Relaxed structures from a DFT study of Tc on Ga's site in Ga2O3 (C2/m)

They can include metastable forms and reference structures, such as a clean host or a free molecule. Learned potentials proposed many of the starting structures, and made any amorphous part.

A periodic cell (Ga67O102Tc, charge +2, net moment 2 μB), relaxed in HSE06:
170
Lattice="-3.3507 -4.5598 -11.2842 -1.3888 -12.1593 5.641 -10.8679 6.0797 -5.6454" pbc="T T T"
Ga -13.522 1.52 -15.266
O -13.062 -4.559 -13.484
O -13.069 -1.518 -13.491
O -13.056 1.525 -13.494
Ga -10.168 -0.016 -12.953
Ga -10.167 -3.044 -12.944
O -9.174 -1.525 -12.658
O -9.185 -4.566 -12.639
Ga -13.415 -6.071 -12.325
Ga -13.386 -3.039 -12.332
Ga -13.385 0.004 -12.336
O -11.502 0.004 -11.652
O -11.512 -6.08 -11.631
O -5.39 -4.567 -11.647
O -11.505 -3.045 -11.641
O -7.43 -6.091 -10.95
O -13.581 -7.596 -10.915
O -13.562 -4.566 -10.916
O -7.438 -3.047 -10.926
O -13.554 -1.521 -10.927
Ga -11.681 -10.648 -10.252
Ga -11.704 -7.603 -10.254
Ga -5.54 -6.083 -10.258
Ga -11.681 -4.557 -10.239
Ga -5.563 -3.056 -10.234
Ga -11.668 -1.522 -10.237
Ga -11.678 1.516 -10.238
O -9.785 -7.611 -9.893
O -3.642 -6.081 -9.906
O -9.76 -4.561 -9.875
O -9.757 -1.52 -9.909
O -9.754 1.529 -9.936
Ga -8.789 -9.133 -9.693
Ga -8.804 -6.091 -9.748
Ga -8.765 -3.033 -9.619
Ga -8.781 0.005 -9.62
O -12.016 -12.157 -9.085
O -12.014 -9.119 -9.087
O -5.92 -7.598 -9.092
O -11.999 -6.093 -9.069
O -5.931 -4.584 -9.077
O -12.009 -3.046 -9.077
O -5.915 -1.536 -9.074
O -12.006 -0.001 -9.083
O -12.005 3.039 -9.086
O -8.312 -12.172 -7.861
O -8.366 -9.093 -7.867
O -8.39 -6.177 -7.864
O -8.324 -3.031 -7.835
O -8.315 0.017 -7.849
Ga -5.364 -7.604 -7.359
Ga -5.443 -13.674 -7.304
Ga -5.442 -10.636 -7.311
Ga -11.612 -9.172 -7.322
Ga -11.616 -6.048 -7.298
Ga -5.44 -4.563 -7.312
Ga -11.561 -3.032 -7.303
Ga -5.45 -1.527 -7.3
Ga -11.558 0.004 -7.305
Ga -11.557 3.043 -7.308
O -4.462 -12.151 -7.006
O -10.561 -10.642 -7.027
O -4.442 -9.126 -7.001
O -10.559 -7.618 -6.998
O -4.445 -6.076 -7.005
O -10.558 -4.573 -7.022
O -4.462 -3.047 -7.011
O -10.57 -1.518 -7.01
O -10.569 1.524 -7.021
O -10.57 4.565 -7.029
Ga -8.658 -13.703 -6.7
Ga -8.669 -10.708 -6.691
Tc -8.671 -7.571 -6.692
Ga -2.548 -3.039 -6.692
Ga -8.665 -1.479 -6.688
Ga -8.664 1.533 -6.685
Ga -8.691 -4.447 -6.612
O -6.814 -7.585 -6.088
O -6.785 -13.674 -6.003
O -6.807 -10.587 -6.014
O -12.902 -9.111 -6.012
O -12.912 -6.088 -6.003
O -6.811 -4.601 -6.025
O -6.788 -1.528 -5.996
O -6.782 1.524 -6
O -8.827 -12.147 -5.284
O -8.853 -9.049 -5.318
O -8.849 -6.079 -5.3
O -2.691 -4.557 -5.286
O -8.837 -3.028 -5.251
O -2.707 -1.524 -5.284
O -8.831 0.008 -5.277
O -8.825 3.048 -5.286
Ga -6.952 -12.188 -4.583
Ga -6.905 -9.168 -4.551
Ga -13.09 -7.596 -4.591
Ga -6.907 -6.037 -4.559
Ga -6.941 -3.006 -4.574
Ga -6.948 0.015 -4.587
Ga -6.938 3.04 -4.595
O -5.046 -15.207 -4.266
O -5.048 -12.156 -4.272
O -5.02 -9.121 -4.286
O -11.158 -7.587 -4.311
O -5.02 -6.086 -4.29
O -11.158 -4.545 -4.289
O -5.039 -3.049 -4.276
O -11.168 -1.504 -4.265
O -5.038 -0.002 -4.273
O -11.162 1.529 -4.264
Ga -4.065 -13.683 -3.979
Ga -4.037 -10.65 -3.98
Ga -10.201 -9.105 -3.958
Ga -4.021 -7.603 -3.987
Ga -10.209 -6.065 -3.954
Ga -4.031 -4.56 -3.995
Ga -10.193 -3.019 -3.955
Ga -4.053 -1.522 -3.993
Ga -10.171 0.01 -3.975
Ga -10.16 3.042 -3.986
O -7.266 -7.602 -3.485
O -7.309 -10.651 -3.436
O -7.293 -4.546 -3.438
O -7.291 -1.506 -3.428
O -7.284 1.527 -3.43
O -3.592 -13.68 -2.208
O -3.58 -10.649 -2.209
O -9.697 -9.105 -2.211
O -3.58 -7.607 -2.214
O -9.702 -6.072 -2.207
O -3.581 -4.569 -2.222
O -9.716 -3.032 -2.191
O -3.579 -1.526 -2.224
O -3.575 1.511 -2.217
Ga -6.835 -10.644 -1.653
Ga -6.829 -7.601 -1.679
Ga -6.83 -4.554 -1.657
Ga -6.831 -1.517 -1.659
O -5.851 -12.165 -1.38
O -5.841 -9.122 -1.406
O -5.843 -6.08 -1.398
O -11.969 -4.554 -1.38
O -5.839 -3.038 -1.364
Ga -3.925 -9.125 -1.056
Ga -3.922 -6.089 -1.067
Ga -3.913 -3.048 -1.084
Ga -3.917 -0.005 -1.072
Ga -3.944 -12.163 -1.049
Ga -10.054 -7.592 -1.039
Ga -10.064 -4.553 -1.04
O -2.034 -9.127 -0.366
O -8.163 -7.593 -0.375
O -2.037 -6.078 -0.366
O -8.168 -4.556 -0.359
O -2.035 -3.042 -0.371
O -4.088 -7.602 0.346
O -4.088 -4.56 0.337
O -4.093 -10.644 0.353
O -10.219 -6.075 0.359
Ga -2.208 -7.591 1.045
Ga -2.197 -4.563 1.026
Ga -2.216 -10.626 1.053
O -6.416 -9.125 1.359
O -6.415 -6.091 1.372
Ga -5.423 -7.614 1.645
Ga -5.434 -10.646 1.651
O -2.534 -12.153 2.203
O -2.547 -9.11 2.204
O -2.569 -6.064 2.204
Ga -2.086 -12.155 3.981

A periodic cell (Ga67O102Tc, charge +3, net moment 1 μB), relaxed in HSE06:
170
Lattice="-3.3507 -4.5598 -11.2842 -1.3888 -12.1593 5.641 -10.8679 6.0797 -5.6454" pbc="T T T"
Ga -13.501 1.532 -15.275
O -13.053 -4.563 -13.483
O -13.043 -1.501 -13.51
O -13.008 1.557 -13.5
Ga -10.142 -3.044 -12.997
Ga -10.164 -0.029 -12.963
O -9.173 -1.531 -12.667
O -9.191 -4.569 -12.643
Ga -13.399 -3.013 -12.374
Ga -13.364 0.017 -12.351
Ga -13.423 -6.077 -12.34
O -11.497 -3.018 -11.703
O -11.499 0.007 -11.652
O -11.494 -6.09 -11.622
O -5.389 -4.552 -11.636
O -13.542 -7.589 -10.916
O -7.441 -6.074 -10.917
O -13.53 -4.585 -10.904
O -7.451 -3.05 -10.92
O -13.541 -1.525 -10.937
Ga -11.638 -7.718 -10.431
Ga -11.637 -4.457 -10.421
Ga -11.678 -10.691 -10.276
Ga -11.674 -1.488 -10.258
Ga -5.545 -6.067 -10.223
Ga -5.557 -3.037 -10.23
Ga -11.675 1.498 -10.223
O -9.815 -7.59 -9.879
O -3.631 -6.062 -9.913
O -9.813 -4.575 -9.878
O -9.776 -1.524 -9.917
O -9.77 1.523 -9.921
Ga -8.779 -6.083 -9.651
Ga -8.794 -9.119 -9.633
Ga -8.793 -3.045 -9.634
Ga -8.783 -0.002 -9.626
O -12.023 -12.174 -9.093
O -12.028 -9.119 -9.139
O -5.901 -7.573 -9.054
O -5.897 -4.55 -9.063
O -12.026 -3.055 -9.125
O -5.926 -1.523 -9.082
O -12.029 -0.006 -9.071
O -12.078 -6.084 -9.024
O -12.042 2.996 -9.033
O -8.338 -12.142 -7.847
O -8.393 -9.083 -7.843
O -8.422 -6.081 -7.843
O -8.401 -3.078 -7.84
O -8.343 -0.022 -7.847
Ga -11.698 -9.239 -7.364
Ga -5.439 -13.651 -7.253
Ga -5.439 -10.618 -7.289
Ga -5.365 -7.578 -7.307
Tc -11.654 -6.083 -7.349
Ga -5.368 -4.546 -7.313
Ga -11.709 -2.929 -7.35
Ga -5.485 -1.532 -7.315
Ga -11.575 0.022 -7.293
Ga -11.564 3.033 -7.255
O -10.717 -7.552 -7.088
O -10.719 -4.614 -7.08
O -4.453 -12.136 -6.984
O -10.6 -10.637 -7.029
O -4.427 -9.115 -6.999
O -4.392 -6.059 -7.014
O -4.423 -3.004 -7.016
O -10.614 -1.528 -7.013
O -10.575 1.518 -7.001
O -10.58 4.562 -7.046
Ga -8.66 -13.671 -6.693
Ga -8.676 -10.632 -6.688
Ga -8.524 -7.597 -6.663
Ga -8.527 -4.566 -6.661
Ga -2.533 -3.027 -6.677
Ga -8.695 -1.53 -6.685
Ga -8.671 1.512 -6.702
O -12.845 -6.079 -6.076
O -6.789 -13.669 -5.985
O -6.786 -10.61 -6.002
O -12.91 -9.092 -5.989
O -6.713 -7.576 -6.004
O -6.715 -4.574 -6.011
O -6.803 -1.555 -6.007
O -6.799 1.512 -6.016
O -8.838 -12.141 -5.289
O -8.835 -9.068 -5.309
O -8.836 -6.08 -5.318
O -2.676 -4.54 -5.282
O -8.842 -3.092 -5.299
O -2.664 -1.47 -5.261
O -8.842 -0.026 -5.284
O -8.831 3.043 -5.303
Ga -6.952 -12.159 -4.591
Ga -6.912 -9.13 -4.588
Ga -6.88 -6.091 -4.578
Ga -6.918 -3.038 -4.595
Ga -6.958 -0.013 -4.61
Ga -6.946 3.026 -4.616
Ga -13.097 -7.674 -4.467
O -11.171 -7.598 -4.353
O -5.021 -15.188 -4.263
O -5.002 -9.127 -4.251
O -4.984 -6.089 -4.257
O -11.173 -4.557 -4.339
O -5.007 -3.043 -4.271
O -11.168 -1.517 -4.262
O -5.039 -0.007 -4.283
O -11.161 1.531 -4.255
O -5.029 -12.158 -4.245
Ga -4.032 -13.676 -3.969
Ga -4.023 -10.646 -3.968
Ga -10.17 -9.117 -4
Ga -3.998 -7.611 -3.974
Ga -10.179 -6.08 -4.001
Ga -4.009 -4.56 -3.973
Ga -10.177 -3.036 -3.989
Ga -4.046 -1.515 -3.968
Ga -10.175 0.007 -3.977
Ga -10.162 3.051 -3.999
O -7.307 -10.633 -3.452
O -7.267 -7.604 -3.45
O -7.263 -4.571 -3.464
O -7.287 1.509 -3.463
O -7.288 -1.535 -3.442
O -3.534 -13.638 -2.185
O -3.54 -10.673 -2.179
O -9.719 -9.123 -2.23
O -3.527 -7.626 -2.195
O -9.731 -6.092 -2.239
O -3.574 -4.561 -2.193
O -9.728 -3.043 -2.21
O -3.572 -1.516 -2.2
O -3.576 1.52 -2.208
Ga -6.873 -10.626 -1.679
Ga -6.811 -7.612 -1.672
Ga -6.776 -4.582 -1.705
Ga -6.807 -1.53 -1.681
O -5.905 -12.159 -1.383
O -5.83 -9.141 -1.383
O -5.811 -6.102 -1.387
O -11.975 -4.547 -1.395
O -5.836 -3.048 -1.354
Ga -10.056 -7.615 -1.068
Ga -10.072 -4.584 -1.089
Ga -4.068 -12.156 -1.04
Ga -3.939 -9.121 -1.031
Ga -3.909 -6.086 -1.046
Ga -3.915 -3.042 -1.042
Ga -3.92 0.005 -1.042
O -8.163 -7.609 -0.386
O -8.153 -4.595 -0.433
O -2.054 -9.144 -0.332
O -2.041 -6.074 -0.344
O -2.041 -3.031 -0.333
O -10.212 -6.075 0.331
O -4.062 -10.682 0.38
O -4.087 -7.609 0.367
O -4.096 -4.546 0.374
Ga -2.212 -7.547 1.075
Ga -2.209 -4.533 1.071
Ga -2.236 -10.545 1.18
O -6.417 -9.124 1.353
O -6.427 -6.079 1.359
Ga -5.45 -10.646 1.667
Ga -5.437 -7.6 1.661
O -2.5 -12.151 2.192
O -2.559 -6.046 2.227
O -2.567 -9.056 2.258
Ga -2.089 -12.155 4.003

A periodic cell (Ga67O102Tc, charge +2, net moment 2 μB), relaxed in HSE06:
170
Lattice="-3.3507 -4.5598 -11.2842 -1.3888 -12.1593 5.641 -10.8679 6.0797 -5.6454" pbc="T T T"
Ga -13.509 1.529 -15.272
O -13.059 -4.56 -13.49
O -13.051 -1.508 -13.502
O -13.031 1.544 -13.497
Ga -10.156 -3.041 -12.98
Ga -10.171 -0.015 -12.957
O -9.191 -4.565 -12.651
O -9.181 -1.524 -12.664
Ga -13.406 -3.023 -12.36
Ga -13.42 -6.077 -12.345
Ga -13.379 0.012 -12.344
O -11.505 -3.028 -11.682
O -11.506 0.006 -11.65
O -11.506 -6.085 -11.641
O -5.389 -4.553 -11.64
O -13.557 -7.597 -10.926
O -7.438 -6.075 -10.922
O -13.55 -4.569 -10.921
O -7.448 -3.046 -10.922
O -13.55 -1.524 -10.931
Ga -11.655 -7.679 -10.377
Ga -11.654 -4.488 -10.371
Ga -11.679 -10.671 -10.26
Ga -5.547 -6.07 -10.23
Ga -5.555 -3.038 -10.235
Ga -11.678 -1.5 -10.247
Ga -11.676 1.506 -10.229
O -9.798 -7.589 -9.895
O -3.634 -6.067 -9.913
O -9.798 -4.573 -9.894
O -9.774 -1.523 -9.917
O -9.769 1.522 -9.919
Ga -8.791 -9.117 -9.633
Ga -8.774 -6.081 -9.643
Ga -8.791 -3.045 -9.634
Ga -8.782 -0.002 -9.627
O -12.025 -12.166 -9.088
O -12.017 -9.112 -9.113
O -5.897 -7.582 -9.066
O -12.079 -6.082 -9.104
O -5.893 -4.552 -9.071
O -12.017 -3.055 -9.104
O -5.917 -1.522 -9.084
O -12.026 -0.004 -9.074
O -12.033 3.014 -9.054
O -8.332 -12.148 -7.849
O -8.375 -9.093 -7.846
O -8.368 -6.081 -7.849
O -8.381 -3.067 -7.845
O -8.335 -0.014 -7.849
Tc -11.688 -6.085 -7.364
Ga -5.44 -13.663 -7.276
Ga -5.438 -10.625 -7.297
Ga -11.626 -9.183 -7.338
Ga -5.393 -7.584 -7.308
Ga -5.39 -4.548 -7.31
Ga -11.633 -2.984 -7.328
Ga -5.47 -1.529 -7.314
Ga -11.572 0.01 -7.298
Ga -11.563 3.035 -7.277
O -10.645 -7.548 -7.058
O -10.649 -4.618 -7.053
O -4.455 -12.145 -6.998
O -10.587 -10.637 -7.023
O -4.438 -9.115 -7.006
O -4.413 -6.065 -7.014
O -4.427 -3.013 -7.021
O -10.596 -1.527 -7.013
O -10.576 1.517 -7.009
O -10.578 4.561 -7.035
Ga -8.663 -13.673 -6.692
Ga -8.668 -10.635 -6.69
Ga -8.575 -7.594 -6.673
Ga -8.578 -4.569 -6.674
Ga -2.527 -3.031 -6.684
Ga -8.681 -1.526 -6.689
Ga -8.67 1.515 -6.699
O -6.785 -13.672 -5.994
O -6.783 -10.62 -6.005
O -12.901 -9.096 -6
O -6.738 -7.587 -6.005
O -12.906 -6.075 -6.012
O -6.739 -4.567 -6.012
O -6.795 -1.544 -6.01
O -6.792 1.515 -6.013
O -8.835 -12.148 -5.288
O -8.836 -9.082 -5.302
O -8.829 -6.08 -5.303
O -2.682 -4.545 -5.282
O -8.842 -3.078 -5.297
O -2.689 -1.493 -5.269
O -8.837 -0.016 -5.285
O -8.831 3.043 -5.295
Ga -6.947 -12.159 -4.595
Ga -6.923 -9.125 -4.594
Ga -6.903 -6.087 -4.585
Ga -6.929 -3.042 -4.599
Ga -6.954 -0.007 -4.606
Ga -6.946 3.034 -4.609
Ga -13.091 -7.645 -4.517
O -5.022 -15.188 -4.261
O -5.028 -12.158 -4.251
O -5.012 -9.127 -4.255
O -11.166 -7.597 -4.32
O -5.001 -6.085 -4.265
O -11.168 -4.56 -4.31
O -5.019 -3.045 -4.273
O -11.165 -1.518 -4.268
O -5.039 -0.004 -4.282
O -11.16 1.528 -4.264
Ga -4.032 -13.675 -3.972
Ga -4.027 -10.644 -3.972
Ga -10.171 -9.117 -3.992
Ga -4.016 -7.607 -3.978
Ga -10.174 -6.079 -3.993
Ga -4.02 -4.56 -3.978
Ga -10.176 -3.039 -3.988
Ga -4.052 -1.519 -3.972
Ga -10.174 0.005 -3.982
Ga -10.165 3.048 -3.992
O -7.301 -10.635 -3.451
O -7.273 -4.568 -3.456
O -7.286 1.514 -3.455
O -7.271 -7.603 -3.446
O -7.287 -1.531 -3.446
O -3.525 -13.641 -2.191
O -3.532 -10.671 -2.188
O -9.716 -9.122 -2.221
O -3.552 -7.616 -2.2
O -9.723 -6.086 -2.226
O -3.578 -4.561 -2.199
O -9.723 -3.042 -2.211
O -3.58 -1.517 -2.203
O -3.583 1.521 -2.207
Ga -6.86 -10.629 -1.677
Ga -6.814 -7.609 -1.668
Ga -6.794 -4.574 -1.691
Ga -6.813 -1.526 -1.68
O -5.883 -12.158 -1.387
O -5.829 -9.137 -1.385
O -5.822 -6.093 -1.382
O -11.974 -4.553 -1.388
O -5.837 -3.045 -1.364
Ga -10.054 -7.609 -1.061
Ga -10.069 -4.574 -1.075
Ga -4.034 -12.156 -1.025
Ga -3.928 -9.121 -1.04
Ga -3.916 -6.084 -1.048
Ga -3.918 -3.041 -1.046
Ga -3.923 0.004 -1.045
O -8.163 -7.604 -0.378
O -2.04 -6.077 -0.352
O -8.157 -4.578 -0.407
O -2.042 -9.139 -0.348
O -2.039 -3.034 -0.347
O -10.212 -6.074 0.343
O -4.084 -10.661 0.372
O -4.086 -7.607 0.363
O -4.094 -4.55 0.368
Ga -2.227 -10.582 1.128
Ga -2.208 -7.567 1.063
Ga -2.206 -4.542 1.06
O -6.421 -9.118 1.359
O -6.423 -6.078 1.363
Ga -5.451 -10.641 1.666
Ga -5.433 -7.598 1.659
O -2.525 -12.155 2.199
O -2.558 -9.083 2.233
O -2.554 -6.058 2.216
Ga -2.089 -12.158 3.993

A periodic cell (Ga67O102Tc, charge +3, net moment 1 μB), relaxed in HSE06:
170
Lattice="-3.3507 -4.5598 -11.2842 -1.3888 -12.1593 5.641 -10.8679 6.0797 -5.6454" pbc="T T T"
Ga -13.525 1.515 -15.267
O -13.066 -4.557 -13.479
O -13.09 -1.517 -13.491
O -13.05 1.526 -13.496
Ga -10.158 -0.01 -12.951
Ga -10.162 -3.037 -12.936
O -9.166 -1.519 -12.651
O -9.183 -4.562 -12.633
Ga -13.421 -6.068 -12.322
Ga -13.376 -3.041 -12.326
Ga -13.369 0.009 -12.335
O -5.389 -4.573 -11.651
O -11.494 0.008 -11.653
O -11.516 -6.076 -11.622
O -11.505 -3.039 -11.637
O -7.428 -6.095 -10.967
O -13.586 -7.596 -10.909
O -13.564 -4.565 -10.911
O -7.436 -3.054 -10.925
O -13.556 -1.517 -10.927
Ga -11.718 -7.593 -10.252
Ga -5.539 -6.085 -10.283
Ga -11.684 -10.641 -10.246
Ga -11.684 -4.551 -10.234
Ga -5.566 -3.074 -10.229
Ga -11.669 -1.523 -10.23
Ga -11.676 1.514 -10.232
O -9.792 -7.599 -9.898
O -3.646 -6.088 -9.903
O -9.763 -4.551 -9.873
O -9.758 -1.523 -9.901
O -9.748 1.526 -9.944
Ga -8.808 -9.12 -9.78
Ga -8.81 -6.077 -9.782
Ga -8.758 -3.03 -9.612
Ga -8.792 -0.001 -9.597
O -12.007 -12.147 -9.081
O -11.986 -9.103 -9.066
O -5.932 -7.608 -9.118
O -11.991 -6.093 -9.059
O -5.941 -4.604 -9.077
O -12.013 -3.045 -9.071
O -5.919 -1.563 -9.057
O -11.999 0 -9.081
O -11.998 3.039 -9.088
O -8.408 -9.011 -7.888
O -8.41 -6.185 -7.886
O -8.311 -12.165 -7.843
O -8.315 -3.031 -7.827
O -8.308 0.018 -7.837
Ga -5.273 -7.601 -7.439
Ga -5.446 -13.675 -7.301
Ga -5.448 -10.638 -7.317
Ga -11.609 -9.165 -7.301
Ga -11.612 -6.032 -7.295
Ga -5.453 -4.569 -7.313
Ga -11.562 -3.024 -7.3
Ga -5.452 -1.539 -7.284
Ga -11.549 0.007 -7.304
Ga -11.545 3.046 -7.312
O -4.47 -12.148 -7.002
O -10.541 -10.627 -7.03
O -4.444 -9.132 -6.991
O -10.49 -7.598 -6.959
O -4.44 -6.069 -6.996
O -10.552 -4.566 -7.018
O -4.47 -3.062 -7.001
O -10.564 -1.516 -7.004
O -10.559 1.528 -7.02
O -10.56 4.569 -7.031
Ga -8.652 -13.722 -6.698
Tc -8.615 -7.597 -6.738
Ga -2.551 -3.042 -6.695
Ga -8.663 -1.475 -6.679
Ga -8.657 1.538 -6.681
Ga -8.684 -10.76 -6.616
Ga -8.696 -4.435 -6.606
O -6.867 -7.593 -6.212
O -6.786 -13.675 -5.995
O -6.822 -10.556 -6.026
O -12.897 -9.105 -6.008
O -12.905 -6.096 -6.007
O -6.826 -4.639 -6.021
O -6.791 -1.531 -5.984
O -6.781 1.528 -5.988
O -8.824 -12.165 -5.253
O -8.842 -9.069 -5.331
O -8.848 -6.123 -5.329
O -2.686 -4.557 -5.289
O -2.707 -1.528 -5.287
O -8.83 0.012 -5.27
O -8.816 3.055 -5.289
O -8.836 -3.03 -5.241
Ga -6.951 -12.229 -4.552
Ga -13.095 -7.597 -4.588
Ga -6.951 -2.977 -4.557
Ga -6.953 0.029 -4.573
Ga -6.928 3.048 -4.591
Ga -6.916 -9.218 -4.508
Ga -6.918 -5.989 -4.513
O -5.052 -15.215 -4.265
O -5.055 -12.16 -4.272
O -5.035 -9.126 -4.298
O -11.154 -7.592 -4.324
O -5.035 -6.086 -4.304
O -11.152 -4.55 -4.296
O -5.051 -3.05 -4.276
O -11.174 -1.503 -4.259
O -5.042 0.003 -4.272
O -11.163 1.529 -4.26
Ga -4.072 -13.69 -3.978
Ga -4.041 -10.653 -3.981
Ga -10.202 -9.107 -3.961
Ga -4.033 -7.607 -3.998
Ga -10.211 -6.072 -3.958
Ga -4.035 -4.56 -4.011
Ga -4.06 -1.521 -4.004
Ga -10.171 0.009 -3.971
Ga -10.149 3.04 -3.996
Ga -10.199 -3.019 -3.947
O -7.256 -7.601 -3.521
O -7.317 -10.685 -3.417
O -7.319 -4.519 -3.421
O -7.3 -1.489 -3.414
O -7.285 1.543 -3.421
O -3.595 -13.686 -2.209
O -3.585 -10.653 -2.211
O -9.682 -9.103 -2.218
O -3.592 -7.613 -2.225
O -9.69 -6.07 -2.214
O -3.584 -4.575 -2.24
O -9.72 -3.03 -2.184
O -3.577 -1.525 -2.238
O -3.568 1.508 -2.221
Ga -6.832 -7.601 -1.687
Ga -6.832 -10.657 -1.632
Ga -6.837 -4.544 -1.645
Ga -6.835 -1.509 -1.649
O -5.85 -12.178 -1.375
O -5.848 -9.123 -1.423
O -5.851 -6.075 -1.411
O -11.969 -4.553 -1.38
O -5.84 -3.033 -1.359
Ga -3.942 -12.168 -1.052
Ga -3.927 -9.129 -1.058
Ga -3.921 -6.096 -1.087
Ga -3.906 -3.048 -1.112
Ga -3.915 -0.009 -1.083
Ga -10.046 -7.589 -1.042
Ga -10.067 -4.553 -1.039
O -2.036 -9.127 -0.366
O -8.157 -7.586 -0.377
O -2.036 -6.078 -0.374
O -2.032 -3.045 -0.386
O -8.168 -4.553 -0.344
O -4.091 -10.646 0.348
O -4.09 -7.598 0.342
O -4.083 -4.56 0.309
O -10.215 -6.069 0.363
Ga -2.212 -7.592 1.044
Ga -2.187 -4.572 0.997
Ga -2.216 -10.625 1.053
O -6.406 -9.117 1.362
O -6.409 -6.087 1.386
Ga -5.43 -10.645 1.648
Ga -5.409 -7.611 1.657
O -2.528 -12.153 2.2
O -2.55 -9.109 2.206
O -2.586 -6.054 2.2
Ga -2.082 -12.155 3.978

A periodic cell (Ga67O102Tc, charge +1, net moment 3 μB), relaxed in HSE06:
170
Lattice="-3.3507 -4.5598 -11.2842 -1.3888 -12.1593 5.641 -10.8679 6.0797 -5.6454" pbc="T T T"
Ga -13.523 1.519 -15.268
O -13.061 -4.56 -13.495
O -13.068 -1.518 -13.494
O -13.058 1.524 -13.495
Ga -10.172 -3.043 -12.951
Ga -10.172 -0.008 -12.952
O -9.187 -4.563 -12.656
O -9.182 -1.524 -12.661
Ga -13.407 -6.077 -12.338
Ga -13.394 -3.041 -12.338
Ga -13.393 0.004 -12.338
O -11.512 -3.04 -11.651
O -11.511 0.003 -11.653
O -11.516 -6.082 -11.65
O -5.391 -4.564 -11.648
O -13.575 -7.6 -10.927
O -7.441 -6.083 -10.93
O -13.566 -4.56 -10.931
O -7.439 -3.042 -10.929
O -13.561 -1.518 -10.93
Ga -11.693 -7.598 -10.251
Ga -11.683 -4.552 -10.25
Ga -11.685 -10.645 -10.249
Ga -5.552 -6.081 -10.246
Ga -5.556 -3.047 -10.238
Ga -11.678 -1.517 -10.242
Ga -11.683 1.519 -10.241
O -9.777 -7.6 -9.901
O -3.644 -6.081 -9.911
O -9.771 -4.553 -9.908
O -9.767 -1.515 -9.918
O -9.766 1.521 -9.925
Ga -8.793 -9.125 -9.664
Ga -8.794 -6.075 -9.665
Ga -8.779 -3.032 -9.633
Ga -8.782 0.002 -9.622
O -12.02 -12.159 -9.084
O -12.028 -9.123 -9.095
O -5.909 -7.6 -9.083
O -12.029 -6.075 -9.095
O -5.909 -4.568 -9.079
O -12.021 -3.037 -9.085
O -5.901 -1.526 -9.081
O -12.02 0.002 -9.084
O -12.012 3.042 -9.086
O -8.321 -12.175 -7.858
O -8.355 -9.126 -7.855
O -8.357 -6.072 -7.855
O -8.322 -3.023 -7.855
O -8.32 0.012 -7.851
Ga -5.438 -13.678 -7.308
Ga -5.436 -10.64 -7.309
Ga -11.604 -9.146 -7.323
Ga -5.388 -7.599 -7.332
Ga -11.606 -6.052 -7.323
Ga -5.439 -4.56 -7.308
Ga -11.568 -3.03 -7.309
Ga -5.444 -1.522 -7.306
Ga -11.565 0.005 -7.308
Ga -11.566 3.042 -7.307
O -10.615 -7.598 -7.054
O -4.453 -12.157 -7.015
O -10.574 -10.638 -7.022
O -4.442 -9.125 -7.013
O -4.441 -6.072 -7.012
O -10.578 -4.559 -7.021
O -4.457 -3.042 -7.014
O -10.575 -1.515 -7.019
O -10.575 1.524 -7.021
O -10.575 4.562 -7.026
Ga -8.661 -13.701 -6.698
Ga -8.671 -10.7 -6.687
Ga -8.675 -4.498 -6.685
Ga -2.546 -3.039 -6.691
Ga -8.667 -1.498 -6.693
Ga -8.667 1.526 -6.686
Tc -8.674 -7.599 -6.648
O -6.78 -13.677 -6.008
O -6.789 -10.621 -6.012
O -12.91 -9.118 -6.01
O -6.759 -7.598 -6.03
O -12.913 -6.079 -6.009
O -6.792 -4.577 -6.011
O -6.784 -1.523 -6.006
O -6.781 1.522 -6.005
O -8.829 -12.157 -5.284
O -8.834 -9.114 -5.277
O -8.836 -6.082 -5.277
O -2.697 -4.557 -5.283
O -8.833 -3.04 -5.282
O -2.705 -1.521 -5.282
O -8.831 0.003 -5.283
O -8.829 3.043 -5.284
Ga -6.939 -12.174 -4.594
Ga -6.906 -9.148 -4.566
Ga -13.08 -7.598 -4.601
Ga -6.907 -6.053 -4.568
Ga -6.942 -3.026 -4.595
Ga -6.945 0.005 -4.595
Ga -6.941 3.039 -4.597
O -5.036 -15.203 -4.271
O -5.032 -12.159 -4.274
O -5.013 -9.122 -4.276
O -11.152 -7.596 -4.304
O -5.015 -6.081 -4.276
O -11.159 -4.553 -4.283
O -5.034 -3.044 -4.274
O -11.162 -1.514 -4.274
O -5.035 -0.002 -4.274
O -11.161 1.524 -4.271
Ga -4.048 -13.683 -3.982
Ga -4.029 -10.648 -3.982
Ga -10.195 -9.119 -3.96
Ga -4.023 -7.601 -3.983
Ga -10.198 -6.071 -3.96
Ga -4.031 -4.555 -3.984
Ga -10.178 -3.031 -3.979
Ga -4.048 -1.521 -3.986
Ga -10.172 0.004 -3.983
Ga -10.168 3.041 -3.986
O -7.268 -7.599 -3.46
O -7.287 -10.648 -3.438
O -7.287 -4.552 -3.439
O -7.287 -1.517 -3.44
O -7.285 1.522 -3.438
O -3.587 -13.68 -2.208
O -3.58 -10.644 -2.207
O -9.706 -9.112 -2.206
O -3.581 -7.602 -2.208
O -9.708 -6.078 -2.206
O -3.581 -4.562 -2.21
O -9.715 -3.039 -2.208
O -3.583 -1.524 -2.214
O -3.579 1.51 -2.214
Ga -6.829 -10.642 -1.657
Ga -6.827 -7.599 -1.669
Ga -6.828 -4.556 -1.661
Ga -6.828 -1.52 -1.667
O -5.843 -12.162 -1.378
O -5.84 -9.12 -1.389
O -5.84 -6.078 -1.385
O -11.968 -4.559 -1.381
O -5.839 -3.039 -1.37
Ga -3.926 -9.122 -1.052
Ga -3.924 -6.084 -1.056
Ga -3.923 -3.042 -1.06
Ga -3.924 -0.006 -1.058
Ga -3.936 -12.161 -1.049
Ga -10.057 -7.596 -1.04
Ga -10.06 -4.555 -1.046
O -2.039 -9.12 -0.365
O -8.165 -7.597 -0.369
O -2.039 -6.077 -0.364
O -8.167 -4.558 -0.365
O -2.04 -3.04 -0.365
O -4.093 -10.64 0.356
O -4.091 -7.599 0.354
O -10.222 -6.081 0.356
O -4.091 -4.559 0.353
Ga -2.21 -10.633 1.045
Ga -2.206 -7.596 1.044
Ga -2.201 -4.561 1.037
O -6.419 -9.124 1.363
O -6.42 -6.086 1.372
Ga -5.429 -7.608 1.649
Ga -5.434 -10.644 1.654
O -2.534 -12.158 2.2
O -2.545 -9.116 2.202
O -2.556 -6.073 2.204
Ga -2.089 -12.158 3.979
